Relaxed structures from a DFT study of interstitial H in a stack of amorphous HfO2 between W(110) electrodes with 6.2 more O per nm²

They can include metastable forms and reference structures, such as a clean host or a free molecule. Learned potentials proposed many of the starting structures, and made any amorphous part.

A periodic cell (HHf52O118W80), relaxed in r2SCAN:
251
Lattice="10.3903 0 0 -0.9665 10.9352 0 -1.0394 0.0606 28.8357" pbc="T T T"
W 0.125 2.043 0.033
W 7.892 2.58 0.026
W 5.174 3.388 -0.001
W 7.695 5.384 0
W 7.141 10.833 0.023
W 2.535 4.064 0.058
W -0.1 4.822 0.331
W 0.868 8.543 2.14
W 5.95 9.888 2.148
W 3.27 10.598 2.129
W 1.581 0.332 2.176
W 9.33 1.007 2.228
W 6.652 1.689 2.223
W 4.004 2.375 2.164
W 1.365 3.032 2.246
W 6.444 4.412 2.215
W 3.779 5.105 2.218
W 8.82 6.519 2.232
W 6.19 7.155 2.165
W 3.541 7.868 2.166
W 8.598 9.205 2.166
W 9.076 3.721 2.281
W 1.129 5.83 2.269
W 5.442 0.687 4.413
W 2.787 1.357 4.446
W 4.976 6.163 4.427
W 7.392 8.206 4.435
W 4.719 8.9 4.401
W 2.062 9.576 4.431
W -0.589 10.251 4.436
W 7.144 10.931 4.447
W 0.131 2.042 4.492
W 7.865 2.728 4.471
W 5.203 3.42 4.451
W 2.553 4.099 4.451
W -0.119 4.776 4.471
W 7.619 5.461 4.463
W 2.322 6.846 4.451
W -0.358 7.52 4.455
W 3.538 7.875 6.638
W 0.85 8.58 6.649
W 5.947 9.876 6.641
W 1.587 0.334 6.748
W 9.334 1.005 6.723
W 6.666 1.701 6.653
W 3.986 2.391 6.669
W 1.341 3.077 6.735
W 6.424 4.417 6.698
W 3.784 5.104 6.684
W 1.068 5.798 6.653
W 6.186 7.16 6.665
W 8.581 9.195 6.701
W 3.27 10.586 6.682
W 9.083 3.763 6.77
W 8.835 6.473 6.758
W 2.259 6.858 8.606
W 5.499 0.69 8.719
W 4.986 6.129 8.848
W 7.133 10.912 8.849
W 7.94 2.681 8.894
W 5.312 3.303 8.939
W 2.564 4.162 8.858
W -0.247 7.401 8.889
W 4.796 8.763 8.902
W -0.55 10.207 8.868
W 3.024 1.455 9.033
W 0.331 2.075 9.035
W 7.362 8.123 8.952
W 2.143 9.67 8.974
W 7.552 5.439 9.056
W -0.036 4.7 9.216
H 0.519 9.059 9.828
O 3.286 5.865 10.143
O 5.389 10.377 10.178
O 7.924 9.644 10.268
O 0.625 0.621 10.434
O 3.595 3.191 10.368
O 8.296 4.063 10.412
O 5.768 4.831 10.405
O 8.289 1.326 10.53
O 7.878 6.876 10.546
O 3.382 8.706 10.518
O 3.101 0.121 10.817
O 0.35 3.255 10.761
O 0.082 6.295 10.778
Hf 1.772 7.56 11.413
Hf 6.812 2.815 11.546
Hf 4.071 4.871 11.835
Hf 3.866 10.412 11.831
O 0.021 8.6 11.856
Hf 6.969 10.572 11.913
Hf 0.491 10.572 12.046
O 6.229 0.969 12.126
Hf 9.053 7.172 12.197
Hf -0.077 2.38 12.517
O 5.42 9.216 12.504
O 9.849 0.165 12.568
O 2.553 6.17 12.6
O 5.512 3.641 12.845
O 2.349 9.168 12.756
O 1.751 1.518 12.924
O 8.289 2.549 12.894
O 7.887 8.81 12.901
O 5.119 6.119 13.18
O 3.031 3.842 13.267
O 0.037 6.454 13.563
O 4.194 0.35 13.722
O 7.803 6.393 13.694
O 0.001 3.982 13.753
Hf 6.156 7.804 13.767
O 7.735 0.11 14.239
Hf 1.662 5.169 14.184
O 0.289 9.89 14.154
Hf 3.214 2.064 14.285
O -0.388 1.433 14.597
Hf 8.718 10.174 14.563
Hf 5.434 4.722 14.707
Hf 2.226 9.735 14.745
Hf 8.067 2.156 14.91
O 7.326 4.062 14.922
Hf 9.135 5.48 14.958
O 4.534 8.665 14.971
O 7.166 8.821 15.31
O 4.69 2.935 15.514
O 1.946 3.219 15.535
O 3.486 5.468 15.498
O 2.333 0.721 15.687
O 5.835 6.575 15.807
O 2.179 7.961 15.809
O 0.649 5.552 15.924
Hf 5.577 10.229 15.865
O -1.062 7.534 15.98
O 6.723 1.328 16.211
Hf 0.578 1.829 16.376
O 9.249 3 16.366
O 3.516 10.441 16.407
O 8.829 10.85 16.506
Hf 3.939 7.292 16.609
O 8.237 5.51 16.861
Hf 7.468 7.454 16.937
Hf 2.786 4.259 17.241
Hf 0.655 7.345 17.168
O 0.65 9.481 17.363
Hf 5.461 2.374 17.458
O 6.203 9.213 17.472
Hf 2.973 0.043 17.647
O 4.866 4.398 17.7
O 2.576 6.248 17.718
O 0.848 3.359 17.811
O 3.463 2.082 17.937
Hf 9.232 4.193 18.072
O 7.3 3.212 18.178
O 1.075 0.935 18.308
O -0.016 5.794 18.457
O 8.681 8.178 18.525
Hf -1.119 10.167 18.46
O 5.797 0.589 18.625
O 4.075 8.415 18.567
O 6.515 6.738 18.71
O 8.441 0.054 19.048
O 1.231 7.797 19.166
O 2.482 4.282 19.311
Hf 6.141 4.8 19.334
Hf 5.737 9.743 19.423
O 2.294 10.663 19.567
Hf 7.715 1.876 19.74
Hf 1.423 2.565 19.739
O -0.795 2.658 19.712
O 8.143 5.102 19.743
O 5.614 2.771 19.797
Hf 1.282 5.806 20.001
Hf 2.741 8.549 20.115
Hf 8.09 7.108 20.195
Hf 4.665 1.085 20.412
O -0.625 9.893 20.366
O 6.656 8.544 20.826
O 3.069 2.218 20.945
O 4.193 9.87 20.87
O 6.852 0.597 20.989
O 2.836 6.638 21.029
O -0.395 6.765 21.009
O 0.804 4.093 21.164
O 5.847 5.242 21.208
O 0.813 1.438 21.594
O 7.745 2.925 21.624
O 1.783 9.19 21.855
Hf 0.093 10.257 22.094
Hf -0.633 2.995 22.188
O 7.734 6.886 22.414
O 4.841 1.113 22.479
O 4.106 8.098 22.814
Hf 6.888 1.352 22.949
Hf 2.418 2.289 22.942
Hf 6.961 4.881 22.872
Hf 6.105 8.139 22.914
Hf 3.46 10.041 22.892
O 9.105 4.783 23.034
Hf 3.308 6.175 23.018
Hf -0.576 6.738 23.009
O 2.635 0.235 23.241
O 8.914 1.297 23.212
O -0.927 8.887 23.182
O 5.698 10.141 23.341
O 3.013 4.202 23.437
O 1.395 6.716 23.494
O 5.403 6.143 23.572
O 6.271 3.193 23.693
O 0.593 2.642 23.847
O 3.625 10.161 24.918
O 0.786 0.114 24.963
O 3.002 2.073 24.98
O 6.216 8.179 24.991
O 6.769 1.174 25.116
Hf -0.761 1.416 25.125
O 7.238 5.298 25.135
O -0.866 7.015 25.063
O 3.334 6.369 25.199
O 1.079 8.971 25.174
O 7.818 10.448 25.242
Hf -0.995 9.155 25.293
Hf 1.818 10.968 25.387
O 8.689 3.161 25.473
Hf 2.801 4.034 25.628
O 0.946 4.962 25.557
Hf 5.772 10.137 25.646
O 4.815 4.337 25.727
Hf 1.423 7.017 25.716
Hf 6.509 3.148 25.758
Hf 5.464 6.335 25.811
Hf -1.203 5.084 26.183
O -0.05 1.049 27.334
O 0.063 6.658 27.28
O 4.771 7.662 27.343
O 2.824 0.199 27.385
O 2.474 3.014 27.446
O 7.289 4.129 27.38
O 2.126 8.271 27.443
O -0.635 9.144 27.371
O 4.595 10.437 27.415
O 5.265 2.33 27.459
O 7.012 9.679 27.47
O -0.286 3.812 27.644
W 1.729 1.345 28.729
W -1.245 7.518 28.742
W 6.479 8.033 28.723
W 3.744 8.834 28.71
W 1.088 9.542 28.733
W -1.633 10.357 28.724
W 4.459 0.651 28.754
W 4.127 6.086 28.807
W 1.469 6.762 28.818

A periodic cell (HHf52O118W80), relaxed in r2SCAN:
251
Lattice="10.3903 0 0 -0.9665 10.9352 0 -1.0394 0.0606 28.8357" pbc="T T T"
W 0.133 1.966 0.028
W 7.907 2.506 0.023
W 2.549 3.999 0.047
W 7.698 5.323 0.011
W 7.16 10.756 0.02
W -0.105 4.731 0.303
W 0.878 8.456 2.117
W 5.959 9.806 2.147
W 3.281 10.512 2.13
W 1.592 0.25 2.162
W 9.338 0.925 2.228
W 6.661 1.6 2.214
W 4.015 2.295 2.16
W 1.375 2.951 2.23
W 6.456 4.33 2.214
W 3.789 5.027 2.21
W 1.134 5.742 2.249
W 8.83 6.438 2.226
W 6.202 7.076 2.171
W 3.554 7.787 2.167
W 8.608 9.125 2.166
W 9.079 3.641 2.279
W 5.448 0.593 4.407
W 2.78 1.274 4.436
W 5.211 3.319 4.441
W 2.559 4.007 4.438
W 4.996 6.064 4.427
W 2.335 6.762 4.427
W -0.336 7.434 4.433
W 7.4 8.114 4.445
W 4.737 8.801 4.415
W 2.073 9.494 4.416
W -0.574 10.154 4.435
W 0.137 1.952 4.472
W 7.866 2.649 4.481
W -0.092 4.691 4.466
W 7.628 5.375 4.471
W 7.144 10.844 4.452
W 3.783 5.005 6.625
W 1.096 5.707 6.631
W 3.57 7.759 6.629
W 0.892 8.45 6.631
W 9.334 0.911 6.711
W 6.643 1.606 6.67
W 3.956 2.279 6.651
W 1.313 2.959 6.733
W 6.424 4.348 6.746
W 8.864 6.377 6.717
W 6.204 7.066 6.718
W 8.618 9.118 6.685
W 5.951 9.781 6.665
W 3.269 10.49 6.652
W 1.574 0.245 6.751
W 9.075 3.671 6.753
W 5.467 0.587 8.748
W 2.423 6.636 8.71
W 2.516 4.04 8.784
W -0.218 7.375 8.808
W 2.14 9.441 8.808
W 7.215 10.774 8.802
W 7.881 2.61 8.892
W 5.055 3.33 8.86
W 4.958 6.049 8.938
W -0.423 10.046 8.939
W 7.754 5.405 8.998
W 7.52 8.038 8.95
W 4.776 8.706 8.962
W 0.065 2.031 9.072
W 2.859 1.213 9.158
W 0.044 4.695 9.166
O 6.082 2.078 10.03
H 5.353 7.418 10.179
O 5.479 10.362 10.169
O 0.969 0.669 10.298
O 8.621 1.251 10.298
O 3.454 3.12 10.341
O 8.021 9.602 10.29
O 7.92 3.935 10.465
O 5.498 4.681 10.543
O 3.301 8.955 10.528
O 7.746 6.766 10.622
O 0.033 6.436 10.725
O 0.161 3.289 10.767
O 3.306 0.53 11.146
Hf 1.7 7.735 11.324
O -0.032 8.8 11.736
Hf 6.621 2.96 11.773
Hf 3.86 4.923 11.772
Hf 3.903 10.5 11.938
Hf 7.048 10.599 11.878
Hf 9.024 7.303 12.116
Hf 0.609 10.701 12.101
O 6.376 0.971 12.208
O 9.895 0.29 12.499
O 2.534 6.353 12.5
O 5.477 9.225 12.473
Hf -0.096 2.51 12.607
O 2.316 9.315 12.785
O 8.251 2.612 12.905
O 7.912 8.916 12.925
O 1.702 1.609 13.02
O 5.103 3.474 13.042
O 2.674 3.942 13.114
O 5.112 6.071 13.174
O 0.01 6.609 13.494
O 7.782 6.488 13.638
Hf 6.135 7.837 13.743
O 4.255 0.456 13.824
O -0.121 4.142 13.803
Hf 1.6 5.36 14.132
Hf 3.26 2.245 14.199
O 0.287 9.99 14.165
O 7.764 0.176 14.292
O -0.408 1.512 14.597
Hf 8.716 10.232 14.562
Hf 5.375 4.831 14.781
Hf 2.216 9.855 14.79
Hf 8.044 2.215 14.938
O 7.268 4.124 14.869
Hf 9.09 5.597 14.915
O 4.513 8.732 14.945
O 7.123 8.862 15.29
O 3.426 5.561 15.443
O 1.923 3.298 15.492
O 2.383 0.823 15.7
O 4.552 3.093 15.659
O 5.79 6.647 15.837
O 2.14 8.033 15.794
Hf 5.562 10.284 15.849
O 0.584 5.669 15.886
O -1.1 7.645 15.949
O 6.636 1.412 16.183
Hf 0.6 1.902 16.35
O 9.218 3.01 16.406
O 3.511 10.43 16.471
O -1.554 10.896 16.497
Hf 3.89 7.394 16.619
O 8.22 5.575 16.831
Hf 7.451 7.531 16.934
Hf 0.613 7.416 17.149
Hf 2.82 4.294 17.186
O 0.652 9.555 17.357
Hf 5.452 2.454 17.502
O 6.214 9.295 17.47
Hf 2.97 0.113 17.66
O 4.879 4.5 17.735
O 2.545 6.281 17.682
O 0.865 3.437 17.78
O 3.464 2.137 18.014
Hf 9.231 4.255 18.055
O 7.301 3.286 18.186
O 1.072 1.005 18.3
O -0.04 5.867 18.447
Hf -1.109 10.237 18.445
O 8.715 8.238 18.488
O 5.816 0.645 18.632
O 4.091 8.427 18.552
O 6.549 6.814 18.737
O 8.456 0.115 19.051
O 1.254 7.849 19.14
O 2.513 4.332 19.281
Hf 6.149 4.878 19.357
Hf 5.772 9.8 19.431
O 2.304 10.703 19.58
Hf 7.729 1.938 19.736
Hf 1.464 2.624 19.712
O -0.779 2.717 19.696
O 5.631 2.826 19.805
O 8.151 5.161 19.761
Hf 1.317 5.847 19.95
Hf 2.76 8.583 20.101
Hf 8.151 7.178 20.177
Hf 4.681 1.129 20.411
O -0.625 9.9 20.354
O 6.707 8.599 20.829
O 3.098 2.273 20.947
O 4.219 9.898 20.859
O 6.871 0.639 20.98
O 2.854 6.67 21.01
O -0.349 6.809 21
O 0.827 4.138 21.135
O 5.82 5.258 21.238
O 0.846 1.463 21.565
O 7.773 2.959 21.626
O 1.806 9.202 21.846
Hf 0.115 10.273 22.071
Hf -0.593 3.019 22.162
O 7.764 6.898 22.4
O 4.862 1.13 22.479
O 4.141 8.104 22.797
Hf 6.913 1.366 22.942
Hf 2.451 2.298 22.933
Hf 6.992 4.893 22.863
Hf 6.138 8.151 22.904
Hf 3.487 10.05 22.877
O -1.248 4.798 23.03
Hf 3.345 6.174 22.995
Hf -0.538 6.747 22.992
O 2.658 0.243 23.228
O 8.944 1.301 23.187
O -0.891 8.9 23.174
O 5.728 10.151 23.328
O 3.045 4.206 23.438
O 1.434 6.718 23.483
O 5.438 6.151 23.583
O 6.305 3.204 23.693
O 0.62 2.645 23.825
O 3.656 10.166 24.903
O 0.819 0.119 24.96
O 3.036 2.074 24.974
O 6.238 8.183 24.983
O 6.8 1.172 25.105
Hf -0.736 1.409 25.092
O 7.277 5.29 25.146
O -0.822 7.017 25.051
O 3.363 6.359 25.188
O 1.115 8.972 25.174
O 7.849 10.445 25.236
Hf -0.956 9.155 25.282
Hf 1.851 10.973 25.375
O 8.718 3.147 25.462
O 0.975 4.947 25.538
Hf 2.835 4.028 25.633
Hf 5.801 10.131 25.636
O 4.85 4.326 25.732
Hf 1.454 7.009 25.697
Hf 6.541 3.139 25.756
Hf 5.497 6.325 25.796
Hf -1.146 5.063 26.163
O -0.02 0.978 27.349
O 0.094 6.606 27.266
O 4.791 7.607 27.344
O 2.844 0.138 27.376
O 2.495 2.966 27.433
O 7.322 4.078 27.4
O 2.149 8.214 27.437
O -0.618 9.079 27.364
O 4.617 10.378 27.409
O 5.285 2.274 27.451
O 7.034 9.613 27.457
O -0.254 3.749 27.625
W 4.483 0.595 28.746
W 1.743 1.268 28.727
W -1.229 7.438 28.725
W 6.496 7.971 28.718
W 3.765 8.773 28.709
W 1.113 9.483 28.725
W -1.625 10.282 28.715
W 4.148 3.382 28.829
W 4.141 6.022 28.809
W 1.489 6.692 28.804
